Relaxed structures: Rh on Cd2SeTe(110)

The contact is strained to fit the semiconductor's face, in one or more orientations, and the learned potential PET-MAD chose the terminations. DFT then relaxed each cell, with the semiconductor's middle held.

A periodic cell with two interfaces (Cd39Rh81Se19Te22), relaxed in r2SCAN:
161
Lattice="4.5008 6.3242 0 -9.0015 6.3242 0 -0.1644 1.4446 42.2441" pbc="T T T"
Te -2.25 1.58 0
Cd -4.501 6.213 0
Cd 0 6.213 0
Te -6.751 7.905 0
Te -2.25 7.905 0
Cd -4.501 12.537 0
Cd -2.25 3.273 2.25
Cd 2.25 3.273 2.25
Se -4.501 4.744 2.25
Se 0 4.744 2.25
Cd -2.25 9.598 2.25
Se -4.501 11.068 2.25
Cd -4.501 6.213 4.5
Cd 0 6.213 4.5
Te -6.751 7.905 4.5
Te -2.25 7.905 4.5
Te 2.25 7.905 4.5
Cd -4.501 12.537 4.5
Cd -2.283 3.333 6.706
Se -4.56 4.717 6.745
Se -0.005 4.755 6.747
Cd -6.728 9.619 6.745
Se -4.433 11.025 6.684
Cd -2.246 9.449 6.875
Te 2.299 7.807 8.826
Cd -4.326 12.658 8.753
Cd -0.111 6.355 8.905
Te -6.574 7.981 9.043
Cd -4.445 6.028 9.095
Te -2.386 7.922 9.262
Se -4.568 4.072 10.947
Cd -6.542 10.071 10.897
Cd -2.08 3.182 11.007
Se 0.022 4.782 11.089
Se -4.41 11.578 11.159
Cd -2.751 9.536 11.788
Te -5.701 6.649 12.999
Cd -4.571 3.905 13.685
Cd 0.219 5.358 13.705
Cd -8.606 6.598 13.657
Te -2.001 2.185 13.87
Te -2.101 7.026 13.944
Rh -4.207 8.556 13.89
Te -6.394 10.051 13.977
Rh 0.221 7.79 15.147
Rh 0.212 2.92 15.183
Rh -2.102 4.541 15.187
Rh 2.516 6.149 15.169
Rh -6.553 7.691 15.246
Rh -4.361 6.136 15.253
Rh -2.091 9.353 15.303
Rh -4.223 10.814 15.349
Rh 0.209 5.347 16.549
Rh -2.031 2.185 16.616
Rh -4.328 3.79 16.574
Rh -6.542 5.36 16.581
Rh -8.764 6.9 16.566
Rh -2.009 6.914 16.599
Rh -4.291 8.497 16.639
Rh -6.564 10.114 16.628
Rh 0.215 2.986 17.901
Rh -2.034 4.567 17.892
Rh -4.289 6.134 17.921
Rh 2.453 6.146 17.9
Rh -6.539 7.713 17.925
Rh 0.209 7.715 17.896
Rh -2.032 9.307 17.923
Rh -4.294 10.89 17.947
Rh -2.047 2.183 19.224
Rh -4.285 3.763 19.233
Rh 0.216 5.35 19.235
Rh -8.8 6.937 19.228
Rh -6.55 10.091 19.248
Rh -6.533 5.35 19.253
Rh -2.041 6.927 19.253
Rh -4.296 8.498 19.263
Rh -2.04 4.565 20.541
Rh 0.213 2.978 20.558
Rh -4.287 6.138 20.578
Rh 2.461 6.136 20.565
Rh -6.534 7.717 20.564
Rh 0.199 7.722 20.553
Rh -2.046 9.3 20.562
Rh -4.276 10.877 20.55
Rh -2.045 2.189 21.855
Rh -4.289 3.762 21.882
Rh -6.543 5.349 21.891
Rh 0.211 5.351 21.877
Rh -8.798 6.934 21.866
Rh -2.031 6.924 21.898
Rh -4.285 8.51 21.912
Rh -6.543 10.091 21.878
Rh 0.207 2.975 23.201
Rh -2.044 4.553 23.188
Rh -4.297 6.136 23.221
Rh 2.466 6.132 23.204
Rh -6.545 7.722 23.189
Rh 0.211 7.725 23.195
Rh -2.041 9.303 23.211
Rh -4.285 10.877 23.183
Rh 0.203 5.351 24.502
Rh -2.04 6.928 24.543
Rh 2.45 8.498 24.508
Rh -6.553 10.086 24.509
Rh 0.227 10.081 24.536
Rh -4.287 13.259 24.484
Rh -4.284 8.516 24.559
Rh -2.034 11.673 24.559
Rh -2.036 4.558 25.808
Rh -6.522 7.721 25.829
Rh -4.316 10.906 25.788
Rh 0.21 2.96 25.866
Rh -4.294 6.148 25.885
Rh 2.417 6.151 25.862
Rh 0.241 7.696 25.876
Rh -1.996 9.283 25.855
Rh -4.329 13.262 27.117
Rh 0.23 5.29 27.166
Rh -2.003 6.908 27.234
Rh 2.497 8.482 27.194
Rh -6.612 10.146 27.229
Rh -4.268 8.612 27.306
Rh 0.247 10.073 27.25
Rh -2.076 11.647 27.295
Se -4.566 11.044 28.2
Te -1.857 4.401 28.478
Te -6.799 7.864 28.481
Te -1.922 9.249 28.565
Cd -4.296 6.218 28.692
Cd 0.49 7.51 28.748
Cd 3.467 7.505 29.493
Cd 1.567 4.643 29.726
Cd -2.48 11.194 31.082
Se 0.029 6.351 31.199
Se -4.607 6.067 31.31
Cd -2.203 4.993 31.432
Se -4.86 12.265 31.439
Te -6.97 9.467 32.874
Te -2.4 9.307 33.215
Te -2.262 2.988 33.334
Cd -4.793 7.822 33.368
Cd -8.956 7.621 33.459
Cd -0.073 7.747 33.472
Cd 2.089 4.555 35.318
Cd -2.424 4.765 35.518
Se -4.685 6.205 35.508
Cd -2.402 11.011 35.467
Se -0.119 6.135 35.565
Se -4.677 12.413 35.6
Cd -0.164 1.333 37.744
Te -2.415 3.025 37.744
Cd -4.665 7.658 37.744
Cd -0.164 7.658 37.744
Te -6.915 9.349 37.744
Te -2.415 9.349 37.744
Cd -2.415 4.718 39.994
Cd 2.086 4.718 39.994
Se -4.665 6.188 39.994
Se -0.164 6.188 39.994
Cd -2.415 11.042 39.994
Se -4.665 12.512 39.994

A periodic cell with two interfaces (Cd39Rh82Se18Te22), relaxed in r2SCAN:
161
Lattice="4.5008 6.3242 0 -9.0015 6.3242 0 -0.946 3.6872 42.7392" pbc="T T T"
Te -2.25 1.58 0
Cd -4.501 6.213 0
Cd 0 6.213 0
Te -6.751 7.905 0
Te -2.25 7.905 0
Cd -4.501 12.537 0
Cd -2.25 3.273 2.25
Se -4.501 4.744 2.25
Se 0 4.743 2.25
Cd -6.751 9.598 2.25
Cd -2.25 9.598 2.25
Se -4.501 11.068 2.25
Cd -4.501 6.213 4.5
Cd 0 6.213 4.5
Te -6.751 7.905 4.5
Te -2.25 7.905 4.5
Te 2.25 7.905 4.5
Cd -4.501 12.537 4.5
Cd -2.251 3.313 6.727
Se -4.524 4.726 6.743
Se 0.013 4.764 6.75
Se -4.485 11.028 6.694
Cd -2.25 9.527 6.818
Cd -6.751 9.587 6.756
Cd -4.489 12.589 8.833
Cd -0.025 6.349 8.916
Cd -4.434 6.128 9.029
Te -6.682 7.86 8.996
Te 2.284 7.945 8.974
Te -2.307 7.949 9.165
Cd -6.649 9.89 10.871
Se 0.088 4.859 11.148
Cd -2.115 3.342 11.183
Se -4.503 4.517 11.185
Se -4.498 11.33 11.154
Cd -2.402 9.547 11.592
Cd -5.605 12.291 13.609
Cd 0.592 5.409 13.743
Cd -4.357 4.504 13.832
Te -1.456 2.548 13.979
Te -7.136 6.448 14.024
Te -2.029 7.588 13.987
Te -5.177 9.398 14.029
Rh -8.874 7.545 15.745
Rh -3.968 11.2 15.727
Rh 1.97 7.041 15.758
Rh -6.65 10.71 15.766
Rh -2.915 3.375 15.882
Rh -0.239 3.881 15.858
Rh -5.808 5.409 15.92
Rh -3.214 5.971 15.885
Rh -0.607 6.487 15.886
Rh -6.247 8.037 15.894
Rh -3.586 8.564 15.856
Rh -0.976 9.136 15.864
Rh -1.366 2.258 17.716
Rh 0.905 5.444 17.71
Rh -7.4 6.485 17.714
Rh 0.522 8.067 17.745
Rh -7.742 9.134 17.745
Rh -5.104 9.666 17.714
Rh -5.493 12.279 17.706
Rh -4.351 4.373 17.784
Rh -1.728 4.912 17.753
Rh -4.735 7.007 17.777
Rh -2.112 7.551 17.772
Rh -2.487 10.183 17.753
Rh -0.23 3.851 19.638
Rh -3.227 5.967 19.645
Rh 2.028 7.014 19.644
Rh -6.246 8.076 19.64
Rh -3.621 8.607 19.65
Rh -0.98 9.127 19.636
Rh -6.613 10.709 19.638
Rh -4.361 13.87 19.63
Rh -0.601 6.488 19.673
Rh 1.658 9.644 19.672
Rh -4.001 11.242 19.651
Rh -1.378 11.767 19.66
Rh -1.722 4.908 21.566
Rh 0.912 5.425 21.568
Rh -4.751 7.022 21.563
Rh -2.114 7.55 21.576
Rh 0.521 8.064 21.566
Rh 3.158 8.588 21.57
Rh -7.736 9.125 21.605
Rh -5.129 9.661 21.571
Rh -2.494 10.191 21.562
Rh 0.145 10.701 21.577
Rh -5.488 12.287 21.619
Rh -2.881 12.827 21.567
Rh -0.229 3.859 23.51
Rh -3.234 5.965 23.461
Rh -0.579 6.485 23.462
Rh 2.016 7.023 23.536
Rh -6.246 8.066 23.509
Rh -3.626 8.614 23.455
Rh -0.985 9.125 23.482
Rh 1.655 9.639 23.459
Rh -6.614 10.709 23.534
Rh -3.983 11.234 23.529
Rh -1.383 11.764 23.458
Rh -4.364 13.87 23.538
Rh -2.106 7.54 25.27
Rh 0.138 10.72 25.275
Rh -1.756 4.935 25.353
Rh 0.863 5.473 25.449
Rh -4.713 6.995 25.351
Rh 0.473 8.12 25.424
Rh -7.733 9.129 25.439
Rh -5.08 9.629 25.447
Rh -2.444 10.136 25.41
Rh -2.83 12.773 25.449
Rh 3.104 8.631 25.456
Rh -5.488 12.286 25.46
Rh -0.281 3.882 27.275
Rh -0.859 6.528 27.293
Rh 1.932 7.12 27.314
Rh -6.188 8.048 27.265
Rh -3.508 8.383 27.252
Rh 1.542 9.893 27.272
Rh -6.586 10.711 27.296
Rh -3.911 11.119 27.317
Rh -1.075 11.731 27.307
Rh -4.384 13.867 27.273
Cd -0.975 9.124 28.034
Te -3.225 5.997 28.431
Te 0.841 5.507 29.05
Te -2.815 12.726 28.998
Cd 3.04 8.754 29.263
Cd -5.027 9.574 29.287
Cd -3.079 6.952 31.226
Se -0.953 8.561 31.295
Cd 1.08 6.973 31.65
Se -5.298 8.504 31.692
Cd -3.11 13.504 31.748
Se -5.54 14.588 31.798
Te -3.239 5.309 33.583
Cd -0.909 9.782 33.623
Te -7.733 11.512 33.788
Te -3.095 11.595 33.78
Cd -1.053 3.611 33.875
Cd -5.371 9.988 33.881
Cd -3.178 6.907 35.91
Cd 1.263 6.955 35.979
Se -5.416 8.417 36.043
Se -0.958 8.44 35.973
Cd -3.178 13.307 35.998
Se -5.468 14.715 36.053
Cd -0.946 3.576 38.239
Te -3.196 5.268 38.239
Cd -5.447 9.9 38.239
Cd -0.946 9.9 38.239
Te -7.697 11.592 38.239
Te -3.196 11.592 38.239
Cd -3.196 6.961 40.489
Cd 1.304 6.961 40.489
Se -5.447 8.431 40.489
Se -0.946 8.431 40.489
Cd -3.196 13.285 40.489
Se -5.447 14.755 40.489

A periodic cell with two interfaces (Cd39Rh83Se20Te22), relaxed in r2SCAN:
164
Lattice="4.5008 6.3242 0 -9.0015 6.3242 0 1.58 -0.1978 42.9127" pbc="T T T"
Te -2.25 1.58 0
Cd -4.501 6.213 0
Cd 0 6.213 0
Te -6.751 7.905 0
Te -2.25 7.905 0
Cd -4.501 12.537 0
Cd -2.25 3.273 2.25
Cd 2.25 3.273 2.25
Se -4.501 4.744 2.25
Se 0 4.744 2.25
Cd -2.25 9.598 2.25
Se -4.501 11.068 2.25
Cd -4.501 6.213 4.5
Cd 0 6.213 4.5
Cd 4.501 6.213 4.5
Te -6.751 7.905 4.5
Te -2.25 7.905 4.5
Te 2.25 7.905 4.5
Cd 2.219 3.273 6.745
Se -4.476 4.704 6.707
Se -0.003 4.76 6.745
Se -4.518 11.022 6.711
Cd -2.223 3.235 6.779
Cd -2.243 9.566 6.794
Cd -4.408 6.226 8.874
Cd 4.37 6.214 8.895
Cd 0.07 6.284 8.939
Te -6.769 7.744 8.88
Te -2.201 7.956 9.128
Te 2.249 8.025 9.135
Cd 2.2 3.062 11.094
Se 0.08 4.664 11.078
Se -4.613 10.94 11.05
Se -4.486 4.945 11.21
Cd -2.203 9.784 11.295
Cd -2.267 3.455 11.467
Cd 4.075 5.383 13.531
Cd -4.816 6.227 13.539
Cd 0.847 4.998 13.606
Te 2.136 7.888 13.63
Te 1.626 1.742 13.764
Te -1.677 6.74 13.866
Se -2.255 10.262 14.099
Rh -0.446 1.248 15.47
Rh -7.161 5.977 15.469
Rh 0.383 7.042 15.567
Rh -5.568 8.063 15.637
Rh -2.688 2.918 15.739
Rh 1.101 3.359 15.707
Rh -4.878 4.383 15.712
Rh -1.132 4.885 15.672
Rh 2.604 5.423 15.741
Rh -1.879 8.574 15.732
Rh -4.177 10.163 15.671
Rh -3.405 6.485 15.76
Rh 1.468 1.452 17.505
Rh 4.481 5.71 17.541
Rh 2.238 7.298 17.53
Rh -0.774 3.081 17.562
Rh 2.992 3.584 17.564
Rh -3.03 4.671 17.61
Rh 0.729 5.185 17.57
Rh -5.292 6.237 17.575
Rh -1.483 6.755 17.584
Rh -3.79 8.34 17.596
Rh -0.01 8.873 17.605
Rh -2.292 10.474 17.571
Rh -0.372 1.206 19.469
Rh -2.628 2.804 19.478
Rh 1.095 3.331 19.474
Rh -4.909 4.402 19.489
Rh -1.12 4.905 19.503
Rh 2.593 5.45 19.46
Rh -7.164 5.979 19.495
Rh -3.41 6.519 19.497
Rh 0.36 7.032 19.492
Rh -5.668 8.083 19.462
Rh -1.884 8.608 19.485
Rh -4.151 10.193 19.478
Rh 1.479 1.485 21.402
Rh -0.756 3.064 21.401
Rh 2.981 3.593 21.42
Rh -3.026 4.662 21.399
Rh 0.722 5.185 21.422
Rh 4.472 5.707 21.41
Rh -5.27 6.239 21.413
Rh -1.533 6.778 21.397
Rh 2.247 7.275 21.395
Rh -3.784 8.355 21.405
Rh -0.006 8.869 21.412
Rh -2.273 10.463 21.416
Rh -0.414 1.236 23.341
Rh -2.631 2.799 23.296
Rh 1.104 3.319 23.335
Rh -4.886 4.393 23.35
Rh -1.164 4.913 23.314
Rh 2.613 5.43 23.338
Rh -7.147 5.98 23.342
Rh -3.384 6.508 23.331
Rh 0.349 7.024 23.315
Rh -5.652 8.092 23.34
Rh -1.902 8.622 23.314
Rh -4.14 10.188 23.32
Rh 2.975 3.586 25.236
Rh -3.034 4.651 25.237
Rh 0.717 5.131 25.223
Rh -5.279 6.242 25.226
Rh -1.496 6.738 25.231
Rh 2.201 7.28 25.197
Rh 0.001 8.888 25.228
Rh -2.249 10.483 25.236
Rh 1.464 1.512 25.25
Rh -0.825 3.071 25.258
Rh 4.502 5.721 25.251
Rh -3.718 8.352 25.254
Rh 2.564 5.405 27.042
Rh -0.555 1.247 27.124
Rh -3.341 6.475 27.107
Rh 0.407 6.968 27.061
Rh -5.54 8.074 27.11
Rh -4.087 10.206 27.147
Rh -1.129 4.939 27.198
Rh -1.806 8.588 27.178
Rh -2.787 2.902 27.27
Rh -7.305 6.161 27.294
Rh 1.144 3.273 27.388
Cd -5.127 4.602 27.553
Se -0.876 3.037 28.754
Te -3.671 8.337 28.929
Te 4.24 5.636 28.953
Te -0.015 8.41 29.154
Te 2.075 1.665 29.265
Cd 0.974 5.44 29.261
Cd -2.792 5.285 29.392
Cd -5.142 9.472 31.552
Cd -0.628 3.052 31.669
Se 1.534 4.596 31.729
Se -2.894 10.923 31.69
Cd -0.714 9.554 31.845
Se -2.871 4.536 31.879
Te -5.229 7.739 33.819
Te -0.644 1.316 33.86
Te -0.65 7.703 33.935
Cd -2.891 12.23 33.942
Cd 1.575 6.006 33.992
Cd -2.957 6.13 34.043
Cd -0.676 3.034 36.111
Cd -5.175 9.36 36.121
Se -2.913 4.537 36.186
Se 1.574 4.51 36.193
Cd -0.668 9.411 36.173
Se -2.93 10.84 36.213
Te -0.67 1.383 38.413
Cd -2.921 6.015 38.413
Cd 1.58 6.015 38.413
Te -5.171 7.707 38.413
Te -0.67 7.707 38.413
Cd -2.921 12.34 38.413
Cd -0.67 3.076 40.663
Se -2.921 4.546 40.663
Se 1.58 4.546 40.663
Cd -5.171 9.4 40.663
Cd -0.67 9.4 40.663
Se -2.921 10.87 40.663
